Relaxed structures: amorphous In12Ge11Sb11Se66

A learned potential made each cell by melting and quenching, and DFT then relaxed it at 0 K.

A cell of the glass, with its volume free (Ge11In11Sb11Se65), relaxed in r2SCAN+rVV10:
98
Lattice="14.3396 0 0 0 14.3396 0 0 0 14.3396" pbc="T T T"
In 3.217 1.469 0.764
Se 13.453 6.359 0.84
Se 6.384 7.989 0.838
Se 10.537 4.187 0.864
Sb 11.841 8.436 0.903
Se 8.204 4.226 1.209
In 7.921 1.648 1.31
Se 4.888 6.206 1.391
Se 12.809 13.217 1.492
Ge 14.261 0.702 1.669
Sb 2.59 7.617 2.129
Se 5.529 0.92 2.226
Se 3.867 9.911 2.361
Se 9.52 0.011 2.627
Se 10.449 7.042 2.588
Se 1.904 14.274 2.816
Se 7.353 8.364 2.864
Se 13.414 2.504 3.01
Se 3.058 3.597 2.997
Se 7.748 12.894 3.244
Se 14.292 8.744 3.51
Se 11.096 11.192 3.699
Ge 4.981 2.493 3.918
Se 0.599 10.959 3.934
Se 5.421 9.522 4.034
In 1.317 2.085 4.298
Se 6.421 4.275 4.368
Se 10.13 4.088 4.513
In 10.603 8.742 4.483
Sb 5.058 13.008 4.943
Sb 10.875 1.644 4.989
Se 14.176 5.315 5.089
Se 4.547 7.046 5.301
In 8.485 11.777 5.48
Se 13.417 13.944 5.674
Se 4.661 1.156 5.838
Ge 8.23 3.476 5.774
Sb 12.574 11.503 5.825
Se 8.347 9.121 5.881
Ge 1.949 10.627 5.911
In 14.306 7.769 6.062
Se 8.605 1.218 6.318
Se 2.803 12.739 6.326
Se 2.825 8.4 6.356
Se 11.688 7.828 6.662
Se 1.399 2.372 6.922
Se 3.655 5.438 6.901
Se 6.366 12.27 6.966
Ge 13.974 4.065 7.057
Se 10.349 12.281 7.275
Se 12.041 2.759 7.48
Se 7.773 4.689 7.727
Se 0.551 9.838 7.676
In 10.121 9.671 7.828
In 13.986 0.521 8.07
Se 6.037 8.261 8.324
Sb 4.697 2.726 8.795
Se 0.426 5.526 8.79
Ge 4.505 6.531 8.858
Se 1.32 12.864 9.231
In 9.631 3.87 9.374
Se 10.915 6.168 9.711
Se 6.31 1.027 9.751
Se 10.077 1.454 10.216
Se 11.878 12.99 10.247
Se 5.409 4.851 10.296
Ge 5.091 9.145 10.329
Se 10.5 9.266 10.321
Se 8.054 12.232 10.263
Se 3.121 7.797 10.373
Sb 13.895 11.314 10.438
Se 13.688 1.384 10.489
Ge 13.105 5.754 10.487
Se 2.865 2.364 10.658
Se 4.503 11.4 10.705
Ge 10.162 11.478 11.048
Sb 1.448 0.163 11.452
Se 13.885 7.824 11.472
Se 8.418 4.296 11.902
In 5.107 1.331 12.038
Se 6.749 8.814 11.98
Se 12.82 4.167 12.157
Ge 9.271 2.112 12.301
Sb 6.584 11.431 12.277
In 10.65 5.559 12.685
Se 0.087 12.039 12.901
Sb 4.278 5.666 12.952
Se 1.813 4.916 13.113
Se 7.715 0.59 13.221
Sb 12.283 13.511 13.239
Se 10.173 7.982 13.347
Ge 0.603 6.938 13.418
Se 10.441 11.641 13.421
Se 4.028 13.82 13.483
Se 4.998 3.302 13.853
Se 0.728 1.78 14.057
Se 10.922 2.102 14.132
Se 2.093 8.659 14.123

A cell of the glass, with its volume free (Ge11In13Sb11Se67), relaxed in r2SCAN+rVV10:
102
Lattice="14.442 0 0 0 14.442 0 0 0 14.442" pbc="T T T"
Ge 1.681 8.474 0.031
Se 3.213 0.024 0.061
Se 0.773 3.394 0.398
In 7.845 1.189 0.964
Se 13.165 13.888 1.058
In 2.476 5.49 1.208
Sb 12.879 4.226 1.308
Se 3.675 8.164 1.268
Se 9.238 13.452 1.287
Se 8.553 3.647 1.45
Se 14.295 7.912 1.46
Se 7.343 9.164 1.508
Se 4.174 3.392 1.683
Se 11.383 10.449 1.753
Se 4.456 11.507 2.086
Ge 4.314 13.859 2.064
Ge 12.985 12.051 2.523
Se 0.817 11.453 2.678
Sb 6.922 11.293 2.833
Se 6.218 0.512 2.909
Sb 2.27 2.436 3.436
Se 9.889 6.703 3.394
Ge 0.464 9.219 3.372
Se 1.421 5.464 3.652
Se 2.663 14.304 3.663
In 5.589 3.977 3.826
Se 5.697 6.594 3.987
Se 9.609 8.91 4.147
Se 11.215 3.523 4.31
Se 2.549 9.132 4.48
Sb 12.365 6.146 4.624
Se 11.841 12.503 4.572
Se 7.73 2.935 4.711
Se 12.984 9.017 4.712
Se 14.196 0.966 4.796
Se 5.803 10.225 5.145
Sb 2.886 6.742 5.393
Se 3.69 3.127 5.611
In 9.076 5.008 5.63
Ge 12.653 2.45 5.867
Ge 13.583 13.35 5.932
In 7.823 8.806 5.998
Se 6.711 6.385 6.137
Se 8.067 13.487 6.185
Sb 5.52 1.298 6.426
Se 0.955 12.019 6.563
Se 11.062 6.894 6.716
Se 13.92 4.135 6.869
Se 9.488 11.726 6.87
In 5.853 12.252 6.86
Se 11.12 1.099 7.14
Se 0.719 7.238 7.148
In 14.195 9.756 7.094
Se 3.892 13.893 7.266
Se 4.232 8.699 7.706
Se 12.662 13.992 8.022
Se 9.357 4.309 8.279
Se 6 2.881 8.414
In 11.904 4.95 8.379
Se 8.495 8.503 8.498
Ge 2.378 7.727 8.801
Se 12.155 9.753 8.769
Ge 8.625 10.856 8.937
Se 1.713 2.212 9.234
Se 6.372 11.487 9.345
Se 8.441 0.001 9.654
In 5.987 8.698 9.738
Se 1.518 9.784 9.676
Se 2.68 5.655 9.777
In 9.662 2.277 9.942
Se 12.306 2.525 10.018
Se 6.469 5.995 10.024
In 4.227 2.215 10.121
Sb 1.451 14.297 10.274
Se 12.908 11.303 10.394
Se 12.599 6.201 10.541
Se 4.143 14.026 10.767
Se 9.67 10.62 11.124
Sb 14.207 9.322 11.545
Se 4.228 8.852 11.725
Se 12.493 4.13 11.756
In 4.378 6.139 11.814
Sb 8.285 6.482 11.832
Sb 1.151 3.345 11.994
Se 7.861 9.3 11.969
Se 8.649 3.56 12.118
Sb 8.517 13.491 12.064
Se 11.001 14.405 12.305
Se 3.92 3.424 12.429
Se 0.595 0.83 12.489
Se 6.736 1.076 12.954
Ge 4.962 13.824 13.073
Se 1.763 6.46 13.202
Se 6.095 11.822 13.183
Se 1.26 10.515 13.355
Se 6.471 6.366 13.7
Se 11.457 10.959 13.91
In 5.616 9.088 13.984
Ge 10.016 3.866 14.062
Se 11.328 5.87 14.324
Se 11.771 2.296 14.416
Ge 11.155 13.3 14.372

A cell of the glass, with its volume free (Ge11In11Sb11Se65), relaxed in r2SCAN+rVV10:
98
Lattice="14.2414 0 0 0 14.2414 0 0 0 14.2414" pbc="T T T"
Sb 8.928 0.811 0.613
Se 3.33 1.747 0.637
Se 2.28 5.203 0.581
In 5.608 8.492 0.939
Se 4.813 11.069 0.856
Sb 0.737 1.662 1.142
Se 7.16 2.73 1.089
Se 5.95 5.813 1.261
Ge 13.279 9.809 1.33
Se 11.304 11.092 1.421
Se 9.76 6.982 1.504
Se 13.403 7.458 1.599
Se 10.872 1.905 1.862
Se 4.328 0.163 2.085
In 9.102 9.442 2.262
Se 0.936 13.609 2.371
Se 3.199 8.319 2.65
Se 8.247 12.041 2.661
Ge 5.955 1.738 2.849
In 3.732 5.801 2.933
Se 0.375 3.257 3.133
Se 0.249 10.492 3.308
Sb 5.859 11.314 3.267
Se 10.438 5.973 3.461
Se 6.687 8.857 3.5
Se 13.234 13.99 3.649
Se 8.452 4.67 3.93
Se 4.614 3.439 3.963
Sb 0.574 7.956 3.997
In 9.58 2.219 4.08
In 12 11.475 4.085
Se 7.351 0.847 4.513
Se 10.468 9.358 4.689
Sb 2.191 2.807 4.959
Se 2.071 5.383 5.237
Se 10.103 13.062 5.461
Se 5.712 6.412 5.742
Se 2.335 13.346 5.796
Se 12.111 4.492 5.876
Se 3.902 9.06 5.903
Se 11.363 2.23 5.989
Sb 8.644 10.837 5.986
Se 12.966 7.811 6.09
Ge 7.566 5.047 6.18
Sb 14.206 14.237 6.207
Se 1.657 9.527 6.366
Se 5.456 12.283 6.749
Se 13.334 11.795 6.751
Se 7.233 2.9 7.166
In 3.887 5.389 7.304
Se 9.039 6.372 7.484
Se 0.621 7.686 7.544
Ge 11.182 12.457 7.532
Ge 4.836 10.187 7.835
Se 7.393 13.01 7.873
Se 3.451 2.93 8.066
Se 10.171 10.395 8.157
Ge 12.055 4.864 8.265
Se 6.806 9.053 8.435
In 2.845 13.07 8.385
Se 14.13 4.055 8.988
Se 11.106 14.138 9.094
Se 11.851 7.066 9.229
Se 0.629 0.018 9.283
Se 10.477 3.403 9.32
Se 6.71 3.855 9.283
Se 3.258 6.67 9.434
Se 3.119 10.64 9.352
Ge 8.748 5.052 9.458
Se 4.518 0.363 9.698
In 7.81 11.133 9.728
Se 13.586 10.458 9.985
In 3.121 4.224 10.332
In 12.918 12.885 10.616
Sb 8.134 0.394 11.075
Sb 13.037 3.011 11.118
Se 8.748 6.306 11.444
Ge 11.138 6.569 11.463
Se 5.704 11.017 11.591
Se 9.259 12.252 11.649
Ge 4.715 13.233 11.571
In 1.314 0.448 11.803
Se 0.688 7.359 11.763
Ge 13.53 9.213 11.974
Se 1.35 3.071 12.08
Se 5.023 3.907 12.197
Se 9.578 1.911 12.583
Se 11.282 8.678 12.587
Se 12.238 4.92 12.749
Se 2.753 12.792 12.75
Se 13.171 14.171 12.818
Se 6.207 0.349 12.858
Se 4.234 7.796 12.858
Ge 4.408 5.567 13.687
Se 0.261 10.603 13.701
Sb 7.202 11.651 13.724
Se 7.938 9.145 13.92
Sb 1.766 7.831 14.187

A cell of the glass, with its volume free (Ge11In13Sb11Se67), relaxed in r2SCAN+rVV10:
102
Lattice="14.5187 0 0 0 14.5187 0 0 0 14.5187" pbc="T T T"
Se 3.352 6.885 0.093
Se 10.169 7.202 0.2
Se 13.984 7.255 0.385
Se 13.363 10.788 0.513
In 0.055 13.733 0.586
Ge 8.686 5.403 0.734
Sb 10.796 2.294 0.914
Ge 1.166 10.41 0.952
Sb 4.95 5.263 1.383
Se 8.128 14.249 1.391
Se 1.171 1.549 1.467
Se 10.236 11.083 1.495
Se 7.929 11.769 1.494
Sb 4.312 1.346 1.56
Ge 1.51 6.937 1.596
Se 2.148 12.429 1.624
Se 12.35 4.21 1.673
Ge 9.65 8.781 1.898
Se 12.697 14.116 2.383
Se 7.393 8.672 2.622
Se 6.814 0.953 2.822
Se 1.6 8.972 2.782
Se 8.241 4.76 3.009
Se 1.096 5.01 2.973
Ge 14.495 0.817 3.341
Se 11.211 8.07 3.537
Se 4.393 2.817 3.706
Ge 7.322 10.801 3.762
Se 5.075 11.414 3.808
Ge 3 4.715 4.411
Se 13.723 2.693 4.587
In 9.733 3.052 4.598
Se 4.029 6.781 4.631
Se 10.261 0.552 4.731
In 9.567 6.36 4.78
Se 1.073 13.793 4.755
Se 13.101 11.034 5.067
In 10.81 9.833 5.503
Se 8.778 11.456 5.458
Se 11.277 4.754 5.75
Se 1.948 9.965 5.991
Se 7.758 7.609 6.096
Sb 12.824 13.685 6.119
In 4.168 11.389 6.282
Se 2.449 3.325 6.358
Se 7.865 3.457 6.449
Sb 5.878 1.79 6.513
Se 13.557 1.878 6.799
Se 7.272 14.177 6.921
In 1.483 0.583 6.995
Se 3.927 13.838 7.094
Sb 9.47 0.932 7.216
Se 0.801 6.458 7.171
In 3.212 7.7 7.208
Se 11.405 8.151 7.424
Sb 14.306 10.448 7.37
Se 5.3 9.562 7.727
Se 10.75 13.137 7.883
Se 4.978 5.742 7.963
Ge 9.129 7.755 8.004
Se 14.403 12.954 8.196
Sb 3.334 3.78 8.866
Se 0.696 5.135 9.044
Se 5.551 2.311 9.131
Se 9.255 5.644 9.165
Se 8.395 9.67 9.158
Se 1.963 1.461 9.464
In 4.194 14.324 9.741
Se 12.512 1.875 9.755
Se 2.811 8.213 9.953
Sb 11.437 10.25 10.076
Se 6.646 12.842 10.074
In 5.125 10.657 10.158
In 11.085 14.257 10.344
In 5.203 6.708 10.431
Se 2.874 11.985 10.428
Se 13.97 9.57 10.532
Se 8.888 1.1 10.819
Se 7.833 5.866 11.031
Sb 1.546 6.445 11.275
Se 3.615 4.743 11.461
In 8.354 8.446 11.474
Ge 12.943 2.665 11.9
Se 11.317 12.199 11.898
Se 0.835 2.784 11.972
Se 10.85 8.642 12.015
Se 5.76 8.842 11.989
Se 12.287 4.936 12.226
Se 4.494 0.525 12.323
Ge 6.333 13.521 12.371
In 13.994 11.213 12.501
Se 0.373 13.666 12.516
Se 8.363 0.148 12.907
Sb 3.046 12.506 13.12
Se 2.046 9.926 13.313
Se 12.16 1.134 13.552
Se 5.646 11.751 13.735
Se 9.139 3.584 13.869
Se 1.115 4.067 13.927
Ge 13.489 5.031 14.263
Se 4.837 3.191 14.359
Se 6.731 6.425 14.406

A cell of the glass, with its volume free (Ge11In11Sb11Se65), relaxed in r2SCAN+rVV10:
98
Lattice="14.2928 0 0 0 14.2928 0 0 0 14.2928" pbc="T T T"
In 5.911 4.865 0.237
Se 6.525 7.739 0.186
Se 1.207 0.784 0.261
Se 5.332 11.604 0.321
Ge 13.095 3.804 0.589
Se 8.345 4.151 0.937
Se 5.05 1.708 1.11
Ge 1.221 12.896 1.101
In 13.16 9.825 1.17
Se 9.362 10.747 1.21
Se 1.026 4.07 1.419
Se 2.915 7.906 1.484
Se 13.219 12.499 1.766
Se 12.806 7.365 2.043
In 4.899 13.441 1.99
Se 11.558 3.786 2.402
Sb 1.953 1.799 2.532
Ge 6.02 7.607 2.546
Sb 7.813 1.468 2.61
Se 5.124 5.397 2.854
Se 4.269 9.133 2.997
Se 2.528 13.095 3.102
In 7.784 5.047 3.334
Se 0.917 9.959 3.258
Se 10.089 0.467 3.582
Se 8.171 7.616 3.573
Ge 14.212 7.897 3.85
Sb 13.622 3.949 4.018
Se 11.367 10.94 4.133
Sb 8.829 12.523 4.057
Se 6.453 13.913 4.075
Se 0.02 1.447 4.238
Sb 13.792 11.893 4.445
Se 1.58 6.393 4.58
Se 7.056 3.036 4.888
Se 6.404 10.391 4.958
Se 12.678 8.185 5.662
Se 10.168 4.481 5.784
Se 12.356 3.893 6.398
Sb 8.982 2.267 6.518
Se 3.066 11.522 6.456
Se 12.258 13.833 6.473
In 7.454 8.715 6.655
Se 8.851 12.614 6.683
Se 13.694 9.951 6.819
Sb 11.167 11.385 6.828
Se 7.103 6.158 6.937
Ge 5.393 11.209 6.947
Sb 0.884 6.667 7.202
Se 10.022 8.784 7.276
Se 3.31 7.864 7.421
Se 1.729 4.208 7.472
Sb 4.396 5.41 7.46
Se 5.833 13.389 7.813
Se 14.045 13.812 7.953
Se 2.56 1.018 8.093
Ge 3.492 13.112 8.178
Se 6.052 9.703 8.64
Se 4.61 2.088 8.672
Se 7.851 3.154 8.738
Sb 8.974 5.518 8.733
Se 11.584 11.337 9.548
Se 1.402 10.477 9.637
Se 13.375 3.477 9.858
Sb 9.589 9.465 9.887
Se 4.451 5.533 10.027
In 13.084 0.82 10.089
Se 10.518 1.011 10.147
In 1.804 4.519 10.144
In 3.03 7.995 10.131
Se 3.178 11.886 10.225
Se 0.716 6.855 10.382
Se 7.862 7.008 10.721
Se 11.533 7.989 10.863
Ge 4.418 2.021 11.088
In 10.13 13.031 11.204
Se 7.905 11.747 11.329
In 13.816 11.582 11.422
Se 0.579 13.93 11.509
Se 9.965 4.373 11.557
Se 2.313 2.648 11.842
Ge 12.28 3.853 11.913
Ge 9.903 6.703 12.036
Se 4.283 9.274 12.009
Se 4.846 14.154 12.036
Se 6.381 3.104 12.097
Se 11.767 12.299 13.09
Se 3.714 5.491 13.249
Se 13.234 5.559 13.248
Se 0.435 9.764 13.286
Ge 6.278 1.126 13.439
Se 12.337 2.053 13.451
Ge 4.225 7.725 13.771
Se 10.748 9.787 13.815
Se 2.178 11.228 13.937
In 7.755 12.035 13.881
Se 8.399 0.333 14.136
Se 9.926 7.344 14.275

A cell of the glass, with its volume free (Ge11In13Sb11Se67), relaxed in r2SCAN+rVV10:
102
Lattice="14.4416 0 0 0 14.4416 0 0 0 14.4416" pbc="T T T"
Se 2.068 13.595 0.269
Ge 8.541 2.015 0.425
Se 4.066 5.526 0.352
Ge 5.126 9.303 0.371
Se 6.097 11.462 0.647
Sb 11.521 6.38 0.713
Se 7.086 3.791 0.834
Ge 8.474 8.937 0.756
Sb 2.48 7.586 0.943
Se 1.259 3.089 1.018
Sb 14.423 0.871 1.154
Se 10.897 13.373 1.202
Se 7.872 14.382 1.289
Se 10.222 3.268 1.736
In 5.401 0.598 1.869
Se 1.118 10.232 2.128
Se 9.595 7.452 2.181
Se 7.513 10.506 2.275
Sb 12.954 12.341 2.425
Se 4.424 8.453 2.457
In 13.977 4.162 2.612
Se 12.081 2.266 2.794
In 2.33 12.456 2.764
Se 13.017 6.539 3.05
Se 4.037 2.412 3.205
Se 11.719 10.087 3.157
In 7.975 3.696 3.385
Se 4.732 13.135 3.7
In 14.191 8.886 3.908
Se 5.687 4.805 4.366
Se 1.254 14.168 4.428
Sb 9.627 0.191 4.492
Se 7.209 1.42 4.512
Ge 3.439 0.587 4.614
Se 1.866 7.025 4.571
Se 12.456 13.376 4.792
Se 6.634 6.924 5.007
Se 8.529 12.294 5.003
Se 0.036 3.395 5.059
Se 9.727 4.558 5.203
Sb 11.625 10.976 5.644
Sb 2.162 4.601 5.76
Se 3.41 8.316 5.817
Ge 8.721 6.403 6.18
Se 10.228 8.221 6.265
Se 13.85 9.771 6.312
In 5.815 2.879 6.36
Se 3.779 1.281 6.818
Se 6.423 9.876 6.837
Se 9.937 0.547 7.082
Ge 8.654 12.982 7.267
Sb 12.505 2.571 7.465
Se 0.361 1.5 7.583
Se 13.294 5.257 7.606
In 5.504 7.294 7.564
Se 3.121 11.46 7.622
Se 4.34 4.794 8.025
Se 6.45 13.437 8.032
Se 1.231 5.247 8.1
Sb 2.043 9.099 8.234
In 8.631 9.187 8.161
Se 7.557 3.11 8.356
Se 7.971 6.483 8.471
Se 9.911 11.564 8.661
Se 13.566 12.694 8.745
In 5.472 10.654 9.212
Se 12.422 6.328 9.515
Ge 14.046 0.457 9.569
Se 4.141 8.313 9.638
In 1.786 12.429 9.616
Ge 5.686 3.772 9.743
Sb 7.374 0.606 9.897
Se 12.16 1.874 10.012
Se 5.064 1.608 10.544
Se 11.652 9.317 10.545
Se 7.533 9.348 10.59
Se 1.309 10.187 10.828
Se 1.385 0.114 11.043
In 13.271 11.31 11.036
Sb 0.583 4.295 11.25
In 8.811 11.432 11.391
Se 4.792 12.021 11.382
Se 9.118 3.611 11.545
In 11.475 4.801 11.531
Se 5.831 5.317 11.553
Se 10.904 13.122 11.553
Se 1.852 6.523 11.707
Se 6.78 13.168 11.909
Se 2.673 3.009 12.137
Ge 3.612 5.141 12.526
Se 9.282 1.557 12.646
Se 9.926 6.765 12.698
Ge 11.184 8.751 12.752
Se 13.349 4.428 13.264
Se 13.05 1.142 13.391
Se 3.21 9.219 13.472
Se 13.751 11.735 13.588
Ge 12.106 13.415 13.595
Se 9.831 10.44 13.826
Se 6.827 7.928 13.876
Se 4.097 0.15 14.088
Se 12.889 8.435 14.354
